Relaxed structures: CaMgRuH6

In CaMgRuH6, one Mg atom in 8 was replaced by Be, Sc or Sr. All runs used one cell of 72 atoms, in which the atoms and the lattice relaxed.

CaMgRuH6 (F-43m), relaxed in r2SCAN (VASP):
{"group": "F-43m", "cell": {"a": 6.905}, "sites": [["Ca", "4a", 0, 0, 0], ["H", "24g", 0.0054, 0.25, 0.75], ["Mg", "4b", 0, 0, 0.5], ["Ru", "4d", 0.25, 0.25, 0.75]]}

CaMgRuH6 (F-43m), relaxed in PBEsol (VASP):
{"group": "F-43m", "cell": {"a": 6.85}, "sites": [["Ca", "4a", 0, 0, 0], ["H", "24g", 0.0029, 0.25, 0.75], ["Mg", "4b", 0, 0, 0.5], ["Ru", "4d", 0.25, 0.25, 0.75]]}

Be substituting for Mg in CaMgRuH6 (F-43m), 1 in 8, relaxed in r2SCAN (VASP):
72
Lattice="-0.0974 7.0182 6.895 6.7971 0.0007 6.7969 6.9005 7.0234 -0.1027" pbc="T T T"
H 1.704 1.725 -0.016
Ca 3.498 3.495 0.015
H 6.921 5.313 1.64
H -0.011 1.727 1.695
H 1.773 3.566 1.755
H 3.523 5.245 1.791
Ca 6.775 3.496 3.292
H 4.997 5.259 3.27
Mg 6.913 7.073 3.329
Ca 3.403 0.144 3.388
Be 3.409 4.677 3.383
Ca 0.044 3.495 3.484
H 1.818 5.251 3.5
H 8.45 8.654 3.45
H 5.033 3.566 5.009
Ru 4.973 5.248 4.953
H 3.291 5.251 4.979
H 6.662 5.26 4.976
H 5.025 6.934 5.014
H 6.806 1.726 5.086
H 8.523 6.928 5.067
H 6.764 8.612 5.089
Ru 8.445 8.608 5.145
H 10.139 8.654 5.138
H 5.162 10.589 5.131
H 8.394 3.485 5.193
H 8.382 10.308 5.208
H 5.004 5.249 6.641
Ca 3.307 3.495 6.748
Mg 10.259 7.072 6.677
H 5.106 8.615 6.744
H 5.091 1.739 6.802
Mg 6.801 3.291 6.787
Ca 6.802 6.867 6.786
H 8.503 8.612 6.826
Mg 6.803 10.305 6.784
Ca 6.802 13.985 6.786
H 1.647 5.305 6.903
H 8.607 5.257 6.926
Mg 3.339 7.077 6.892
H 5.203 3.496 8.396
Ru 5.162 8.609 8.426
H 3.468 8.656 8.432
Ru 12.003 8.835 8.384
H 10.315 8.938 8.414
H 5.225 10.31 8.364
H 8.45 10.592 8.426
H 5.084 6.929 8.501
H 11.918 7.142 8.452
H 6.844 8.612 8.482
H 10.204 12.248 8.462
Ru 8.515 12.282 8.491
H 8.534 13.97 8.511
Ru 8.637 5.248 8.614
H 6.948 5.262 8.594
H 8.587 6.934 8.557
H 5.157 8.654 10.12
H 11.987 8.919 10.072
Mg 6.696 7.077 10.249
Ca 10.201 7.392 10.185
Mg 10.227 10.801 10.158
H 8.501 12.242 10.179
H 11.919 12.253 10.181
H 8.413 8.909 10.303
H 6.685 5.307 11.935
H 8.471 7.127 11.912
H 10.206 12.24 11.888
Ru 11.895 12.281 11.87
H 11.871 13.969 11.858
Ru 8.393 8.818 11.992
H 10.081 8.91 11.97
H 11.858 12.321 13.561

Be substituting for Mg in CaMgRuH6 (F-43m), 1 in 8, relaxed in PBEsol (VASP):
72
Lattice="-0.0931 6.9353 6.8345 6.7413 0.0001 6.7414 6.8343 6.9352 -0.0929" pbc="T T T"
H 1.828 3.488 1.816
H 3.496 5.22 1.769
H 4.966 5.222 3.239
Mg 6.838 6.974 3.304
Ca 3.374 0.112 3.361
Be 3.374 4.52 3.362
H 8.399 8.563 3.4
Ca 0.027 3.446 3.454
H 1.781 5.221 3.484
H 4.917 3.489 4.904
Ru 4.937 5.171 4.925
H 6.748 1.739 5.038
H 6.629 5.139 4.974
H 3.251 5.222 4.954
H 8.442 6.837 5.035
H 5.021 6.861 5.008
H 6.695 8.55 5.047
H 8.392 3.471 5.085
Ru 8.384 8.526 5.093
H 10.077 8.563 5.077
H 8.363 10.224 5.114
H 4.986 5.14 6.616
Mg 10.172 6.974 6.639
H 5.05 1.738 6.735
H 8.439 1.738 6.729
Mg 6.744 3.333 6.732
Ca 3.281 3.446 6.708
Ca 6.745 6.816 6.732
H 5.059 8.55 6.683
Mg 6.744 10.261 6.732
H 8.45 12.142 6.726
Ca 6.745 13.844 6.732
H 8.502 5.14 6.847
Mg 3.316 6.974 6.825
H 8.43 8.55 6.781
Ca 3.374 10.381 6.849
Ru 11.886 8.717 8.332
H 10.194 8.774 8.346
H 6.741 1.738 8.426
H 5.098 3.471 8.379
H 5.047 6.837 8.429
H 11.839 7.019 8.378
Ru 5.105 8.526 8.371
H 3.413 8.563 8.387
H 6.794 8.55 8.418
H 5.126 10.224 8.35
H 8.412 10.437 8.4
H 6.738 12.143 8.438
Ru 8.432 12.13 8.419
H 10.124 12.124 8.397
H 8.437 13.822 8.424
H 6.86 5.141 8.491
Ru 8.552 5.171 8.539
H 8.469 6.861 8.456
H 11.872 8.774 10.023
Ca 10.115 7.232 10.103
H 5.09 8.563 10.064
Ca 6.628 10.381 10.103
Mg 10.115 10.589 10.102
H 8.41 12.124 10.112
H 11.82 12.125 10.094
Mg 6.651 6.974 10.16
H 8.358 8.774 10.182
H 8.391 7.019 11.826
H 11.818 10.436 11.805
H 10.106 12.124 11.809
Ru 11.799 12.13 11.786
H 13.492 12.142 11.768
H 11.794 13.822 11.782
Ru 8.345 8.717 11.873
H 10.036 8.773 11.86
H 11.781 12.142 13.48

Sc substituting for Mg in CaMgRuH6 (F-43m), 1 in 8, relaxed in r2SCAN (VASP):
{"group": "F-43m", "cell": {"a": 13.817}, "sites": [["Ca", "4a", 0, 0, 0], ["Ca", "4b", 0, 0, 0.5], ["Ca", "24g", 0.0022, 0.25, 0.25], ["H", "48h", 0.0025, 0.125, 0.125], ["H", "48h", 0.004, 0.1252, 0.6252], ["H", "48h", 0.1247, 0.1247, 0.2473], ["H", "48h", 0.1291, 0.1291, 0.7495], ["Mg", "4c", 0.25, 0.25, 0.25], ["Mg", "24f", 0, 0, 0.249], ["Ru", "16e", 0.1249, 0.1249, 0.1249], ["Ru", "16e", 0.1265, 0.1265, 0.6265], ["Sc", "4d", 0.25, 0.25, 0.75]]}

Sc substituting for Mg in CaMgRuH6 (F-43m), 1 in 8, relaxed in PBEsol (VASP):
{"group": "F-43m", "cell": {"a": 13.7}, "sites": [["Ca", "4a", 0, 0, 0], ["Ca", "4b", 0, 0, 0.5], ["Ca", "24g", 0.0022, 0.25, 0.25], ["H", "48h", 0.0011, 0.125, 0.125], ["H", "48h", 0.0031, 0.1251, 0.6251], ["H", "48h", 0.1246, 0.1246, 0.2486], ["H", "48h", 0.1299, 0.1299, 0.7513], ["Mg", "4c", 0.25, 0.25, 0.25], ["Mg", "24f", 0, 0, 0.2488], ["Ru", "16e", 0.1249, 0.1249, 0.1249], ["Ru", "16e", 0.1269, 0.1269, 0.6269], ["Sc", "4d", 0.25, 0.25, 0.75]]}

Sr substituting for Mg in CaMgRuH6 (F-43m), 1 in 8, relaxed in r2SCAN (VASP):
{"group": "F-43m", "cell": {"a": 13.944}, "sites": [["Ca", "4a", 0, 0, 0], ["Ca", "4b", 0, 0, 0.5], ["Ca", "24g", 0.0031, 0.25, 0.25], ["H", "48h", 0.0004, 0.1233, 0.6233], ["H", "48h", 0.0041, 0.1249, 0.1249], ["H", "48h", 0.1191, 0.1191, 0.7432], ["H", "48h", 0.1249, 0.1249, 0.2467], ["Mg", "4c", 0.25, 0.25, 0.25], ["Mg", "24f", 0, 0, 0.2526], ["Ru", "16e", 0.121, 0.121, 0.621], ["Ru", "16e", 0.1253, 0.1253, 0.1253], ["Sr", "4d", 0.25, 0.25, 0.75]]}

Sr substituting for Mg in CaMgRuH6 (F-43m), 1 in 8, relaxed in PBEsol (VASP):
{"group": "F-43m", "cell": {"a": 13.831}, "sites": [["Ca", "4a", 0, 0, 0], ["Ca", "4b", 0, 0, 0.5], ["Ca", "24g", 0.0029, 0.25, 0.25], ["H", "48h", 0.0008, 0.1234, 0.3766], ["H", "48h", 0.0029, 0.125, 0.125], ["H", "48h", 0.1194, 0.1194, 0.7444], ["H", "48h", 0.1249, 0.1249, 0.2478], ["Mg", "4c", 0.25, 0.25, 0.25], ["Mg", "24f", 0, 0, 0.2522], ["Ru", "16e", 0.1211, 0.1211, 0.6211], ["Ru", "16e", 0.1252, 0.1252, 0.1252], ["Sr", "4d", 0.25, 0.25, 0.75]]}
